Relaxed structures: RaCrS2

Films of RaCrS2 were cut with (001) or (100) faces. Each has the bulk's composition, and bare surfaces. Indices refer to the conventional cell of the ordered crystal (P4/nmm). The in-plane lattice was held at the bulk's, and all atoms relaxed.

The (001) surface of RaCrS2 (P4/nmm), 9.1 Å film, spin-polarized, relaxed in r2SCAN:
8
Lattice="4.6775 0 0 0 4.6775 0 0 0 19.271" pbc="T T F"
S 2.339 0 6.445
Ra 0 2.339 6.822
Cr 2.339 0 8.861
S 0 0 9.635
S 2.339 2.339 9.635
Cr 0 2.339 10.41
Ra 2.339 0 12.449
S 0 2.339 12.826

The (001) surface of RaCrS2 (P4/nmm), 9.1 Å film, spin-polarized, relaxed in PBEsol:
8
Lattice="4.5973 0 0 0 4.5973 0 0 0 19.271" pbc="T T F"
S 2.299 0 6.513
Ra 0 2.299 6.917
Cr 2.299 0 8.864
S 0 0 9.635
S 2.299 2.299 9.635
Cr 0 2.299 10.407
Ra 2.299 0 12.354
S 0 2.299 12.758

The (100) surface of RaCrS2 (P4/nmm), 9.2 Å film, spin-polarized, relaxed in r2SCAN:
16
Lattice="4.6775 0 0 0 9.3125 0 0 0 19.896" pbc="T T F"
S 0 9.311 6.435
S 2.339 6.024 6.547
Cr 2.339 8.418 6.611
Ra 2.339 2.885 6.673
Ra 0 6.421 8.654
S 2.339 0.132 8.816
Cr 0 0.728 8.762
S 0 3.182 8.762
S 2.339 6.13 11.133
Cr 2.339 8.585 11.134
S 0 9.18 11.08
Ra 2.339 2.891 11.242
Ra 0 6.427 13.223
Cr 0 0.894 13.285
S 0 3.288 13.349
S 2.339 0.001 13.461

The (100) surface of RaCrS2 (P4/nmm), 9.2 Å film, spin-polarized, relaxed in PBEsol:
16
Lattice="4.5973 0 0 0 9.0968 0 0 0 19.896" pbc="T T F"
S 0 0.034 6.492
S 2.299 5.898 6.584
Cr 2.299 8.231 6.64
Ra 2.299 2.788 6.708
Ra 0 6.307 8.674
S 2.299 0.102 8.843
Cr 0 0.739 8.784
S 0 3.109 8.784
S 2.299 5.987 11.112
Cr 2.299 8.357 11.112
S 0 8.995 11.053
Ra 2.299 2.79 11.222
Ra 0 6.309 13.188
Cr 0 0.866 13.256
S 0 3.199 13.312
S 2.299 9.062 13.404
